Relaxed structures from a DFT study of C on Al's site in In3AlAs4 (P-43m)

They can include metastable forms and reference structures, such as a clean host or a free molecule. Learned potentials proposed many of the starting structures, and made any amorphous part.

A periodic cell (Al5As24CIn18, charge +1), relaxed in r2SCAN+rVV10:
48
Lattice="-5.9727 -5.9727 5.9727 -5.9727 5.9727 5.9727 -5.9727 0 -11.9455" pbc="T T T"
In -8.876 0.076 -9.014
As -10.463 -1.395 -7.451
As -7.444 1.495 -7.35
In -9.031 -3.069 -6.036
Al -6.016 0 -5.924
In -9.043 3.075 -5.92
As -10.741 -4.747 -4.763
As -7.473 -1.501 -4.557
As -10.511 1.415 -4.531
As -4.515 1.395 -4.484
In -12.003 -3.055 -3.064
In -11.888 3.101 -3.079
In -8.946 -0.022 -2.969
In -5.964 2.974 -2.976
In -2.925 -0.031 -2.903
As -10.517 -1.515 -1.489
As -13.337 1.498 -1.521
As -4.578 -1.414 -1.414
As -7.399 1.413 -1.406
As -10.528 4.583 -1.41
As -16.702 -1.186 -1.21
Al -11.933 -0.004 -0.083
In -8.96 -3.033 0
In -8.962 2.989 -0.002
Al -5.989 -0.006 0.083
As -1.216 -1.183 1.203
As -13.344 -1.416 1.413
As -10.521 1.414 1.406
As -7.395 4.582 1.408
As -7.402 -1.519 1.492
As -4.583 1.496 1.518
In -14.996 -0.032 2.901
In -8.974 -0.023 2.966
In -11.957 2.975 2.973
In -5.915 -3.06 3.062
In -6.031 3.1 3.073
As -13.406 1.397 4.481
As -7.406 1.414 4.526
As -10.452 -1.497 4.556
As -7.181 -4.747 4.765
Al -11.906 0.002 5.924
In -8.877 3.075 5.911
C -5.976 -5.956 5.974
In -8.892 -3.067 6.034
Al -5.972 -0.001 5.97
As -10.471 1.495 7.348
As -7.454 -1.396 7.445
In -9.04 0.071 9.01

A periodic cell (Al5As24CIn18, charge -1), relaxed in r2SCAN+rVV10:
48
Lattice="-5.9727 -5.9727 5.9727 -5.9727 5.9727 5.9727 -5.9727 0 -11.9455" pbc="T T T"
In -8.837 0.024 -9.035
As -10.426 -1.42 -7.419
As -7.444 1.543 -7.386
Al -6.01 0.049 -5.982
In -8.991 -3.014 -5.853
In -9.072 3.095 -5.936
As -10.628 -4.62 -4.635
As -13.392 -1.428 -4.472
As -7.382 -1.408 -4.529
As -10.531 1.419 -4.539
As -4.549 1.445 -4.539
In -11.921 3.109 -3.079
In -11.826 -3 -3.004
In -5.953 -2.974 -2.981
In -8.946 0.009 -2.975
In -2.969 0.007 -2.981
In -15.013 0.012 -2.881
As -13.38 1.527 -1.471
As -10.489 -1.406 -1.397
As -4.531 -1.43 -1.426
As -7.396 1.428 -1.406
As -10.514 4.614 -1.443
In -8.933 -2.991 0.02
Al -11.972 0.038 -0.034
Al -5.976 -0.045 0.029
In -8.995 2.996 -0.023
As -13.401 -1.369 1.446
As -10.519 1.419 1.43
As -4.545 1.401 1.438
As -7.418 4.527 1.413
As -7.364 -1.51 1.513
In -11.957 -2.967 2.98
In -8.968 -0.039 2.985
In -14.968 0.156 2.956
In -5.981 2.985 2.982
In -5.9 -3.088 3.105
As -7.416 1.409 4.522
As -10.451 -1.514 4.579
As -13.329 1.432 4.56
As -7.257 -4.838 4.672
As -4.868 4.672 4.666
C -6.64 5.322 5.304
In -8.846 -3.101 6.028
Al -11.917 -0.051 5.975
Al -5.987 -0.022 5.953
In -8.936 2.987 5.974
As -7.264 4.683 7.087
As -10.506 1.405 7.394

A periodic cell (Al5As24CIn18, charge -1, atomic moments summing to 1 μB), relaxed in r2SCAN+rVV10:
48
Lattice="-5.9727 -5.9727 5.9727 -5.9727 5.9727 5.9727 -5.9727 0 -11.9455" pbc="T T T"
In -8.864 -0.049 -9.047
As -7.42 1.415 -7.382
In -9.069 3.033 -6.069
In -8.991 -3.016 -6.017
Al -5.967 -0.009 -5.949
As -10.698 -4.594 -4.732
As -7.428 -1.453 -4.537
As -10.529 1.443 -4.542
As -4.497 1.384 -4.467
In -12.064 3.046 -3.091
In -11.99 -3.024 -3.012
In -5.971 -2.989 -2.975
In -8.984 -0.003 -2.985
In -5.981 2.975 -2.983
In -2.88 -0.052 -2.875
As -13.376 1.418 -1.451
As -10.524 -1.47 -1.434
As -4.521 -1.468 -1.385
As -7.409 1.409 -1.412
As -10.558 4.514 -1.443
In -8.964 -3.035 0.009
Al -11.963 -0.019 -0.007
Al -5.963 -0.022 0.024
In -8.965 2.992 0.002
As -1.194 -1.166 1.195
As -13.402 -1.471 1.4
As -10.52 1.417 1.426
As -7.372 4.522 1.441
As -7.402 -1.476 1.456
As -4.548 1.424 1.455
In -15.05 -0.049 2.876
In -5.916 -3.03 3.006
In -8.949 0 2.997
In -5.872 3.049 3.076
As -10.5 -1.451 4.545
As -4.515 -1.398 4.506
As -13.437 1.394 4.472
As -7.389 1.444 4.536
As -7.214 -4.598 4.715
C -5.93 -5.662 5.922
Al -11.964 -0.003 5.947
In -8.93 -3.027 6.008
Al -5.974 0.008 5.969
In -8.839 3.038 6.07
As -7.432 -1.407 7.428
As -10.494 1.412 7.371
In -9.044 -0.045 9.028
As -10.734 -1.169 10.723

A periodic cell (Al5As24CIn18, charge -3), relaxed in r2SCAN+rVV10:
48
Lattice="-5.9727 -5.9727 5.9727 -5.9727 5.9727 5.9727 -5.9727 0 -11.9455" pbc="T T T"
As -7.363 1.463 -7.478
Al -5.922 0.09 -5.981
In -8.955 2.925 -5.961
In -9.023 -2.871 -5.93
As -10.641 -4.482 -4.684
As -7.359 -1.356 -4.561
As -10.495 1.385 -4.498
As -4.476 1.438 -4.466
In -11.906 -2.882 -3.069
In -5.953 -2.929 -2.987
In -11.931 2.958 -2.957
In -8.926 -0.009 -2.94
In -2.721 0.207 -2.73
As -4.47 -1.416 -1.46
As -10.502 4.611 -1.471
As -10.541 -1.383 -1.389
As -13.477 1.467 -1.42
As -7.377 1.47 -1.43
In -8.959 -2.942 0.033
Al -12.022 0.046 -0.012
Al -5.906 0.008 -0.032
In -8.963 3.042 -0.019
As -4.379 1.506 1.196
As -13.441 -1.384 1.432
As -7.358 -1.384 1.407
As -10.56 1.474 1.382
As -7.447 4.564 1.475
In -2.848 0.014 2.744
In -5.955 2.848 2.832
In -9.013 -0.016 2.914
In -15.02 0.196 2.892
In -11.935 -2.917 2.97
In -6.399 -2.986 3.389
As -4.508 -1.339 4.429
As -7.452 1.402 4.488
As -13.392 1.482 4.525
As -10.545 -1.368 4.566
As -4.79 4.337 4.668
As -6.838 -5.159 5.131
In -8.595 -2.983 5.556
C -6.357 4.996 5.603
Al -11.998 0.017 6.01
Al -5.993 0.01 5.958
In -9.105 2.823 6.002
As -7.282 4.326 7.167
As -7.531 -1.339 7.432
As -10.776 1.504 7.563
In -9.217 0.014 9.079

A periodic cell (Al5As24CIn18, charge -2, atomic moments summing to 0.5 μB), relaxed in r2SCAN+rVV10:
48
Lattice="-5.9727 -5.9727 5.9727 -5.9727 5.9727 5.9727 -5.9727 0 -11.9455" pbc="T T T"
As -7.364 1.462 -7.458
Al -5.937 0.059 -5.961
In -9.029 -2.922 -5.917
In -8.948 2.929 -5.93
As -10.651 -4.547 -4.689
As -7.376 -1.387 -4.55
As -10.484 1.379 -4.493
As -4.477 1.447 -4.464
In -11.884 -2.925 -3.067
In -5.978 -2.958 -2.983
In -11.905 2.954 -2.963
In -8.92 -0.022 -2.935
In -2.842 0.05 -2.843
As -10.504 4.604 -1.46
As -10.532 -1.402 -1.394
As -4.519 -1.441 -1.434
As -13.463 1.465 -1.43
As -7.373 1.468 -1.439
In -8.94 -2.936 0.035
Al -12.006 0.039 -0.022
Al -5.909 0.042 -0.011
In -8.966 3.02 -0.032
As -4.378 1.549 1.223
As -13.421 -1.38 1.437
As -7.357 -1.364 1.409
As -10.556 1.473 1.386
As -7.419 4.535 1.437
In -2.884 0.048 2.784
In -9.019 -0.012 2.916
In -15.019 0.176 2.902
In -5.965 2.859 2.875
In -11.932 -2.908 2.988
In -6.364 -2.937 3.359
As -4.497 -1.349 4.461
As -7.445 1.387 4.498
As -13.403 1.464 4.537
As -10.542 -1.355 4.574
As -4.759 4.385 4.685
As -7.014 -5.136 4.937
In -8.6 -2.939 5.576
C -6.341 5.07 5.611
Al -11.977 0.046 6.013
Al -5.98 0.01 5.973
In -9.059 2.85 5.99
As -7.257 4.396 7.197
As -7.5 -1.354 7.444
As -10.74 1.546 7.553
In -9.187 0.037 9.041

A periodic cell (Al5As24CIn18, atomic moments summing to 0.5 μB), relaxed in r2SCAN+rVV10:
48
Lattice="-5.9727 -5.9727 5.9727 -5.9727 5.9727 5.9727 -5.9727 0 -11.9455" pbc="T T T"
In -8.888 0.026 -9.019
As -10.482 -1.417 -7.434
As -7.436 1.472 -7.379
In -9.035 -3.07 -5.992
In -9.033 3.063 -5.964
Al -6.005 0.004 -5.949
As -10.717 -4.732 -4.73
As -7.451 -1.478 -4.558
As -10.514 1.433 -4.537
As -4.534 1.416 -4.508
In -11.959 -3.053 -3.055
In -11.924 3.074 -3.057
In -5.976 -2.982 -2.993
In -8.956 -0.014 -2.983
In -2.931 0.014 -2.921
As -10.522 -1.477 -1.469
As -13.357 1.47 -1.485
As -4.554 -1.41 -1.42
As -7.405 1.423 -1.419
As -10.524 4.575 -1.424
In -8.962 -3.008 -0.003
Al -11.938 0.003 -0.045
Al -5.984 -0.005 0.049
C -0.011 0.001 0.005
In -8.957 3.002 -0.002
As -1.235 -1.231 1.229
As -13.371 -1.411 1.417
As -10.511 1.427 1.418
As -7.393 4.575 1.425
As -7.397 -1.492 1.475
As -4.562 1.465 1.478
In -14.993 0.016 2.916
In -11.944 -2.98 2.99
In -8.963 -0.017 2.977
In -5.953 -3.063 3.06
In -5.984 3.072 3.052
As -13.39 1.417 4.504
As -7.401 1.43 4.53
As -10.473 -1.471 4.556
As -7.214 -4.735 4.736
As -4.745 4.742 4.739
Al -11.918 0.01 5.949
In -8.887 3.061 5.947
In -8.891 -3.064 5.989
Al -5.973 0.003 5.971
As -7.434 -1.418 7.43
As -10.476 1.471 7.377
In -9.029 0.017 9.017

A periodic cell (Al5As24CIn18, atomic moments summing to 0.5 μB), relaxed in r2SCAN+rVV10:
48
Lattice="-5.9727 -5.9727 5.9727 -5.9727 5.9727 5.9727 -5.9727 0 -11.9455" pbc="T T T"
In -8.938 0.038 -8.975
As -7.404 1.42 -7.363
In -9.025 3.04 -6.079
In -9.088 -3.094 -6.045
Al -6.01 -0.04 -5.916
As -10.84 -4.681 -4.689
As -7.518 -1.511 -4.561
As -10.512 1.453 -4.567
As -4.534 1.383 -4.461
In -11.92 3.089 -3.079
In -12.012 -2.991 -2.996
In -6.026 -3.008 -3.008
In -8.993 -0.004 -2.987
In -6.003 2.997 -2.99
In -2.927 -0.057 -2.877
As -13.399 1.474 -1.543
As -10.544 -1.45 -1.436
As -4.603 -1.449 -1.427
As -7.417 1.405 -1.416
As -10.534 4.537 -1.398
Al -11.979 0.041 -0.051
In -9.005 -3.028 0.008
In -8.943 2.99 0.019
Al -6.013 -0.044 0.051
C -0.289 0.278 0.263
As -1.292 -1.139 1.264
As -13.402 -1.426 1.377
As -10.528 1.429 1.418
As -4.581 1.423 1.444
As -7.373 4.565 1.44
As -7.423 -1.533 1.499
In -15.062 -0.057 2.882
In -8.974 -0.009 2.982
In -5.884 3.062 3.03
In -5.93 -3.088 3.076
As -10.529 -1.434 4.547
As -4.55 -1.399 4.519
As -13.476 1.403 4.466
As -7.393 1.455 4.5
As -7.279 -4.685 4.83
Al -11.968 0.047 5.94
In -8.889 3.073 5.916
In -8.979 -3.004 6.003
Al -5.996 0.029 5.967
As -7.427 -1.413 7.389
As -10.463 1.472 7.368
In -9.033 -0.072 8.974
As -10.646 -1.282 10.635

A periodic cell (Al5As24CIn18, charge -1), relaxed in r2SCAN+rVV10:
48
Lattice="-5.9727 -5.9727 5.9727 -5.9727 5.9727 5.9727 -5.9727 0 -11.9455" pbc="T T T"
In -8.881 -0.02 -9.035
As -10.475 -1.434 -7.425
As -7.424 1.452 -7.405
Al -5.992 0.007 -5.975
In -9.022 3.048 -6
In -9.021 -3.067 -5.944
As -10.672 -4.717 -4.694
As -7.421 -1.458 -4.557
As -13.385 -1.439 -4.518
As -10.508 1.43 -4.546
As -4.54 1.429 -4.544
In -11.904 -3.059 -3.05
In -5.961 -2.977 -2.985
In -8.952 -0.009 -2.99
In -11.945 3.05 -3.05
In -14.987 -0.031 -2.913
In -2.933 0.049 -2.945
As -10.52 -1.449 -1.452
As -13.359 1.453 -1.46
As -4.52 -1.422 -1.429
As -7.395 1.426 -1.425
As -10.512 4.571 -1.441
In -8.949 -2.982 -0.003
Al -11.943 0.003 -0.018
Al -5.962 -0.013 0.019
In -8.953 3.006 -0.007
As -13.388 -1.414 1.425
As -10.501 1.429 1.426
As -4.537 1.439 1.441
As -7.389 4.564 1.429
As -7.372 -1.473 1.466
In -14.973 0.068 2.935
In -11.942 -2.974 2.978
In -8.945 -0.017 2.983
In -5.941 3.039 3.022
In -5.967 -3.075 3.062
As -13.358 1.427 4.539
As -7.387 1.43 4.53
As -10.473 -1.465 4.554
As -7.233 -4.738 4.695
As -4.732 4.684 4.707
In -8.87 -3.072 5.949
Al -11.907 0.002 5.971
Al -5.966 -0.013 5.968
In -8.885 3.034 5.982
C -5.979 5.95 5.969
As -7.221 4.683 7.22
As -10.471 1.441 7.402

A periodic cell (Al5As24CIn18, charge -1), relaxed in r2SCAN+rVV10:
48
Lattice="-5.9727 -5.9727 5.9727 -5.9727 5.9727 5.9727 -5.9727 0 -11.9455" pbc="T T T"
As -10.473 -1.439 -7.442
As -7.461 1.471 -7.441
Al -6.015 0.035 -6.011
In -9.08 3.046 -6.024
In -9.015 -3.037 -5.916
As -10.653 -4.632 -4.658
As -7.403 -1.428 -4.575
As -10.547 1.42 -4.568
As -4.563 1.437 -4.575
In -11.995 3.05 -3.094
In -11.882 -3.019 -3.021
In -5.99 -2.985 -2.994
In -8.976 -0.018 -3.019
In -2.983 0.014 -2.992
As -7.435 1.425 -1.45
As -13.412 1.467 -1.482
As -10.56 4.577 -1.486
As -10.53 -1.412 -1.429
As -4.568 -1.423 -1.444
In -8.952 -2.994 -0.024
Al -11.981 0.027 -0.03
Al -6.004 -0.019 0.003
In -9.024 2.988 -0.048
As -13.431 -1.412 1.392
As -10.538 1.418 1.425
As -4.581 1.424 1.427
As -7.445 4.538 1.382
As -7.379 -1.507 1.468
In -11.977 -2.976 2.949
In -2.919 -0.023 2.861
In -15.002 0.086 2.905
In -8.977 -0.063 2.961
In -6.015 3.015 2.99
In -5.948 -3.108 3.073
As -10.492 -1.506 4.543
As -13.377 1.401 4.519
As -7.433 1.401 4.508
As -7.274 -4.803 4.655
As -4.814 4.67 4.66
Al -11.941 -0.027 5.947
Al -5.995 -0.027 5.94
In -8.951 2.999 5.947
C -6.046 5.91 5.893
In -8.882 -3.12 5.962
As -7.27 4.659 7.124
As -7.429 -1.46 7.418
As -10.51 1.406 7.377
In -9.047 -0.052 9.009

A periodic cell (Al11As48CIn36, charge +1), relaxed in r2SCAN+rVV10:
96
Lattice="5.9727 11.9455 5.9727 5.9727 5.9727 -11.9455 -5.9727 11.9455 -5.9727" pbc="T T T"
In 0.049 15.018 -15.001
As 1.431 16.511 -13.358
In 2.989 20.909 -11.955
C 5.973 5.99 -11.943
In 3.053 8.913 -11.899
Al -0.001 11.964 -11.94
In 2.999 14.95 -11.933
Al 0.008 17.94 -11.93
As 4.547 10.555 -10.515
As 1.424 13.4 -10.51
As -1.424 16.512 -10.515
As 4.544 16.525 -10.509
As 1.431 19.367 -10.509
As 7.443 19.354 -10.474
As 4.546 22.463 -10.518
In 3.053 6.042 -9.026
In 5.935 8.912 -9.028
In 5.97 14.956 -8.966
In 5.978 20.915 -8.951
In 2.998 23.92 -8.973
In -0.025 8.993 -8.942
In -3.055 12.015 -8.897
In 2.985 11.979 -8.947
In 0.011 14.975 -8.947
In 2.981 17.944 -8.941
As 7.397 10.478 -7.453
As 4.574 25.377 -7.455
As 4.551 7.422 -7.385
As 1.433 10.537 -7.4
As -1.412 13.393 -7.398
As 4.553 13.403 -7.398
As 1.423 16.532 -7.367
As 7.388 16.519 -7.393
As 4.534 19.377 -7.384
As 7.438 22.431 -7.374
As 1.439 22.494 -7.408
In 3.006 3.02 -5.998
Al 0.008 5.991 -5.974
In 3.001 9.002 -5.962
Al 0.015 11.965 -5.969
Al 6.012 11.967 -6.007
In -3.054 14.882 -6.012
In 2.989 14.956 -5.965
In 9.034 15.02 -6.021
Al 5.955 17.942 -5.964
In 2.964 20.924 -5.955
In -3.055 9.041 -5.926
Al -0.034 17.939 -5.934
As -4.759 13.178 -4.758
As 10.733 16.727 -4.762
As 7.463 13.436 -4.581
As -1.481 16.45 -4.55
As 1.437 7.427 -4.548
As -1.412 10.537 -4.545
As 4.579 10.56 -4.55
As 1.433 13.393 -4.542
As 4.537 16.52 -4.534
As 1.391 19.409 -4.482
As 7.377 19.376 -4.537
As 4.487 22.504 -4.504
In -2.971 5.968 -2.972
In 3 6.005 -2.988
In 0.013 8.977 -2.975
In 5.98 8.985 -2.983
In -3.046 11.926 -3.049
In 3.004 11.972 -2.993
In -0.009 14.938 -2.984
In 5.99 14.952 -3.008
In 2.972 17.948 -2.976
In 0.045 2.941 -2.92
In -0.049 20.994 -2.911
As -1.465 13.371 -1.467
As 7.444 16.531 -1.486
As 1.431 4.582 -1.426
As -1.425 7.424 -1.426
As 4.548 7.431 -1.419
As 1.437 10.551 -1.429
As 4.56 13.404 -1.439
As 1.428 16.491 -1.426
As -1.428 19.338 -1.428
As 4.492 19.402 -1.399
As 1.214 22.698 -1.214
Al 0.005 6.003 0.004
In 2.98 8.983 -0.002
Al 0.004 11.969 0.004
Al 5.979 11.97 -0.017
In 2.994 14.941 0.007
Al 0.002 17.91 0.002
As 1.432 7.426 1.432
As 4.551 10.547 1.415
As 7.407 13.406 1.402
As 1.432 19.336 1.434
As 4.571 16.459 1.464
In 2.977 5.974 2.976
In 3.047 11.928 3.049
As 4.758 13.181 4.759

A periodic cell (Al11As48CIn36, charge -1), relaxed in r2SCAN+rVV10:
96
Lattice="5.9727 11.9455 5.9727 5.9727 5.9727 -11.9455 -5.9727 11.9455 -5.9727" pbc="T T T"
In 0.046 15.061 -15.029
As 1.464 16.558 -13.397
In -2.966 14.945 -11.956
In 2.976 14.958 -11.966
Al 0.01 17.933 -11.952
In 3.118 8.857 -11.889
Al 0.015 11.952 -11.939
In 3.018 20.933 -11.921
As 4.601 10.508 -10.475
As 1.439 13.388 -10.514
As -1.417 16.505 -10.515
As 4.545 16.505 -10.523
As 1.442 19.363 -10.515
As 4.577 22.482 -10.482
In 3.119 6.017 -9.051
In 6.137 8.94 -8.984
In 2.999 11.94 -8.965
In 5.963 14.933 -8.967
In 2.997 17.937 -8.951
In 0.015 20.919 -8.954
In -0.008 8.973 -8.941
In -0.011 14.93 -8.948
In 6.011 20.92 -8.929
In 3.014 23.925 -8.939
In -3.075 11.988 -8.832
As 4.601 7.449 -7.418
As 1.433 10.533 -7.392
As 7.423 10.55 -7.359
As 4.545 13.379 -7.393
As 1.437 16.496 -7.4
As 7.389 16.481 -7.411
As 4.557 19.364 -7.384
As 1.449 22.478 -7.395
As 4.608 25.389 -7.447
As -1.443 13.421 -7.347
As 7.48 22.412 -7.338
Al 0.011 5.981 -5.963
In 3 8.958 -5.985
Al -0.005 11.961 -5.965
Al 5.981 11.965 -5.952
In 2.994 14.945 -5.96
In 8.967 14.937 -5.99
Al 0.024 17.936 -5.97
Al 5.985 17.914 -5.971
In -3.083 9.089 -5.931
In 3.011 20.934 -5.946
In -3.01 14.909 -5.809
As 10.642 16.613 -4.857
As -4.652 13.277 -4.651
As 1.435 7.416 -4.537
As 4.548 10.525 -4.54
As -1.451 10.586 -4.512
As 1.432 13.39 -4.533
As 7.413 13.392 -4.525
As -1.385 16.523 -4.526
As 4.554 16.506 -4.527
As 1.451 19.363 -4.537
As 7.393 19.353 -4.53
As 4.508 22.519 -4.477
In -2.962 5.959 -2.966
In 2.982 5.967 -2.976
In -0.02 8.986 -3.002
In 2.999 11.965 -2.979
In -3.015 12.122 -3.017
In 0.028 14.963 -2.959
In 6.003 14.962 -2.965
In -2.973 17.919 -2.976
In 3.01 17.952 -2.962
In -0.016 20.906 -2.988
In 0.06 2.887 -2.858
As 7.474 16.547 -1.47
As 1.473 4.534 -1.373
As -1.415 7.417 -1.418
As 4.555 7.407 -1.431
As 1.425 10.531 -1.434
As -1.393 13.408 -1.398
As 4.565 13.393 -1.419
As 1.468 16.509 -1.398
As -1.421 19.337 -1.424
As 4.5 19.417 -1.367
As 1.116 22.583 -1.312
Al 0.007 5.968 0.005
In 2.979 8.959 -0.014
Al 5.978 11.942 0.007
Al 0.019 11.962 0.015
In 3.022 14.948 0.035
Al 0.016 17.93 0.012
As 1.436 7.401 1.434
As 4.537 10.508 1.409
As 1.449 13.387 1.444
As 7.417 13.38 1.417
As 1.451 19.341 1.448
As 4.612 16.442 1.502
In 3.004 11.932 2.999
As 4.679 13.064 4.675
C 5.291 11.255 5.288

A periodic cell (Al11As48CIn36, atomic moments summing to 0.5 μB), relaxed in r2SCAN+rVV10:
96
Lattice="5.9727 11.9455 5.9727 5.9727 5.9727 -11.9455 -5.9727 11.9455 -5.9727" pbc="T T T"
As 1.237 19.156 -16.676
In 0.015 15.001 -14.999
As 1.429 16.499 -13.371
In 2.991 20.903 -11.96
In 3.054 8.895 -11.94
Al -0.005 11.95 -11.943
In 2.989 14.938 -11.942
Al 0.004 17.922 -11.938
C 5.969 29.857 -11.94
As 4.547 10.524 -10.521
As 1.425 13.382 -10.511
As -1.43 16.496 -10.517
As 4.542 16.505 -10.514
As 1.431 19.356 -10.515
As 4.545 22.457 -10.516
In 3.053 5.99 -9.026
In 5.965 8.894 -9.029
In -0.014 8.966 -8.952
In 2.989 11.953 -8.958
In -0.003 14.944 -8.951
In 5.977 14.947 -8.961
In 5.987 20.909 -8.953
In 2.994 23.91 -8.966
In -3.056 11.959 -8.894
In 2.979 17.927 -8.946
In 9.021 17.924 -8.894
As 4.55 7.403 -7.397
As 1.429 10.523 -7.403
As 7.391 10.479 -7.444
As -1.427 13.372 -7.397
As 4.552 13.386 -7.404
As 1.417 16.505 -7.38
As 7.4 16.506 -7.393
As 4.539 19.362 -7.394
As 7.431 22.435 -7.375
As 1.437 22.475 -7.404
As 4.569 25.357 -7.439
As 10.706 19.155 -7.208
In 2.993 2.993 -5.986
Al 0.002 5.976 -5.975
In -3.054 9.026 -5.962
In 2.995 8.972 -5.974
Al 0.006 11.949 -5.97
Al 6.004 11.954 -5.997
In -3.058 14.862 -5.98
In 2.989 14.94 -5.969
In 9.033 15.005 -5.987
Al 5.965 17.928 -5.968
In 2.975 20.909 -5.954
Al -0.025 17.925 -5.944
As 10.71 16.683 -4.733
As 4.567 10.534 -4.556
As 7.447 13.413 -4.574
As -1.471 16.451 -4.557
As 1.433 7.41 -4.546
As -1.427 10.524 -4.546
As 1.428 13.382 -4.542
As 4.542 16.5 -4.537
As 1.398 19.383 -4.499
As 7.394 19.355 -4.543
As 4.508 22.486 -4.508
In -3.05 11.945 -3.051
In -2.981 5.962 -2.982
In 2.988 5.98 -2.983
In 0.002 8.967 -2.984
In 5.976 8.969 -2.983
In 2.999 11.954 -2.994
In -0.014 14.932 -2.983
In 5.992 14.938 -2.996
In -2.987 17.912 -2.989
In 2.98 17.936 -2.979
In 0.006 2.92 -2.916
In -0.01 20.98 -2.916
As -1.457 13.356 -1.458
As 7.437 16.516 -1.464
As 1.425 4.551 -1.424
As -1.428 7.407 -1.427
As 4.541 7.413 -1.422
As 1.432 10.533 -1.431
As 4.552 13.389 -1.434
As 1.43 16.484 -1.427
As -1.424 19.342 -1.427
As 4.507 19.382 -1.404
As 1.24 22.653 -1.237
Al 0.002 5.982 0.002
In 2.985 8.975 0.005
Al 0.003 11.957 0.003
Al 5.977 11.956 -0.007
In 2.993 14.935 0.015
Al 0.001 17.909 0.001
As 1.431 7.41 1.431
As 4.55 10.536 1.429
As 7.401 13.383 1.423
As 1.429 19.338 1.429
As 1.458 13.366 1.459
As 4.571 16.46 1.46

A periodic cell (Al5As24CIn18, charge +1), relaxed in HSE06:
48
Lattice="-5.9727 -5.9727 5.9727 -5.9727 5.9727 5.9727 -5.9727 0 -11.9455" pbc="T T T"
In -8.888 0.069 -9.008
As -7.448 1.49 -7.356
In -9.025 -3.06 -6.033
Al -6.009 0.001 -5.93
In -9.039 3.073 -5.922
As -10.737 -4.745 -4.764
As -7.465 -1.493 -4.556
As -10.506 1.421 -4.532
As -4.514 1.403 -4.483
In -12.001 -3.052 -3.053
In -11.892 3.087 -3.073
In -8.949 -0.026 -2.971
In -5.965 2.975 -2.973
In -2.93 -0.037 -2.909
As -10.515 -1.509 -1.484
As -13.346 1.49 -1.509
As -4.574 -1.417 -1.415
As -7.408 1.417 -1.411
As -10.528 4.574 -1.416
As -16.705 -1.184 -1.211
Al -11.929 -0.003 -0.072
In -8.961 -3.032 -0.002
In -8.96 2.99 -0.002
Al -5.992 -0.004 0.073
As -1.212 -1.182 1.206
As -13.349 -1.418 1.413
As -10.511 1.418 1.41
As -7.394 4.574 1.415
As -7.406 -1.514 1.486
As -4.573 1.49 1.505
In -14.992 -0.037 2.907
In -8.971 -0.027 2.968
In -11.954 2.976 2.97
In -5.917 -3.055 3.052
In -6.025 3.087 3.068
As -4.501 -1.403 4.501
As -13.406 1.404 4.481
As -7.412 1.422 4.527
As -10.458 -1.49 4.555
As -7.184 -4.744 4.763
Al -11.914 0.003 5.93
In -8.881 3.073 5.915
C -5.977 -5.951 5.974
In -8.897 -3.058 6.029
Al -5.973 0.009 5.971
As -7.445 -1.405 7.441
As -10.469 1.49 7.353
In -9.031 0.066 9.004

A periodic cell (Al5As24CIn18, net moment 1 μB), relaxed in HSE06:
48
Lattice="-5.9727 -5.9727 5.9727 -5.9727 5.9727 5.9727 -5.9727 0 -11.9455" pbc="T T T"
In -8.888 0.026 -9.019
As -10.482 -1.417 -7.434
As -7.436 1.472 -7.379
In -9.035 -3.07 -5.992
In -9.033 3.063 -5.964
Al -6.005 0.004 -5.949
As -10.717 -4.732 -4.73
As -7.451 -1.478 -4.558
As -10.514 1.433 -4.537
As -4.534 1.416 -4.508
In -11.959 -3.053 -3.055
In -11.924 3.074 -3.057
In -5.976 -2.982 -2.993
In -8.956 -0.014 -2.983
In -2.931 0.014 -2.921
As -10.522 -1.477 -1.469
As -13.357 1.47 -1.485
As -4.554 -1.41 -1.42
As -7.405 1.423 -1.419
As -10.524 4.575 -1.424
In -8.962 -3.008 -0.003
Al -11.938 0.003 -0.045
Al -5.984 -0.005 0.049
C -0.011 0.001 0.005
In -8.957 3.002 -0.002
As -1.235 -1.231 1.229
As -13.371 -1.411 1.417
As -10.511 1.427 1.418
As -7.393 4.575 1.425
As -7.397 -1.492 1.475
As -4.562 1.465 1.478
In -14.993 0.016 2.916
In -11.944 -2.98 2.99
In -8.963 -0.017 2.977
In -5.953 -3.063 3.06
In -5.984 3.072 3.052
As -13.39 1.417 4.504
As -7.401 1.43 4.53
As -10.473 -1.471 4.556
As -7.214 -4.735 4.736
As -4.745 4.742 4.739
Al -11.918 0.01 5.949
In -8.887 3.061 5.947
In -8.891 -3.064 5.989
Al -5.973 0.003 5.971
As -7.434 -1.418 7.43
As -10.476 1.471 7.377
In -9.029 0.017 9.017

A periodic cell (Al5As24CIn18, charge -1), relaxed in HSE06:
48
Lattice="-5.9727 -5.9727 5.9727 -5.9727 5.9727 5.9727 -5.9727 0 -11.9455" pbc="T T T"
In -8.842 0.028 -9.039
As -10.419 -1.428 -7.417
As -7.441 1.552 -7.398
Al -6.004 0.061 -5.989
In -9.075 3.091 -5.936
In -8.991 -3.017 -5.846
As -10.623 -4.618 -4.635
As -13.394 -1.432 -4.461
As -7.379 -1.402 -4.542
As -10.529 1.411 -4.539
As -4.536 1.446 -4.54
In -11.918 3.104 -3.087
In -11.815 -3.001 -3.009
In -5.971 -2.976 -2.98
In -8.948 -0.001 -2.977
In -2.968 0.002 -2.974
In -15.016 0.018 -2.878
As -13.382 1.534 -1.47
As -10.512 4.617 -1.454
As -10.501 -1.4 -1.393
As -4.538 -1.438 -1.429
As -7.4 1.431 -1.414
In -8.933 -2.985 0.014
Al -11.975 0.048 -0.022
Al -5.977 -0.042 0.026
In -8.998 2.998 -0.027
As -13.408 -1.37 1.449
As -10.516 1.428 1.441
As -4.551 1.407 1.441
As -7.423 4.526 1.411
As -7.36 -1.512 1.514
In -11.953 -2.969 2.976
In -8.964 -0.042 2.986
In -14.97 0.164 2.951
In -5.987 2.989 2.986
In -5.896 -3.094 3.108
As -7.415 1.406 4.525
As -10.445 -1.52 4.577
As -13.333 1.423 4.568
As -7.257 -4.842 4.675
As -4.869 4.67 4.667
C -6.637 5.323 5.31
In -8.844 -3.105 6.033
Al -11.911 -0.053 5.978
Al -5.986 -0.032 5.955
In -8.935 2.988 5.97
As -7.268 4.679 7.088
As -10.5 1.41 7.394
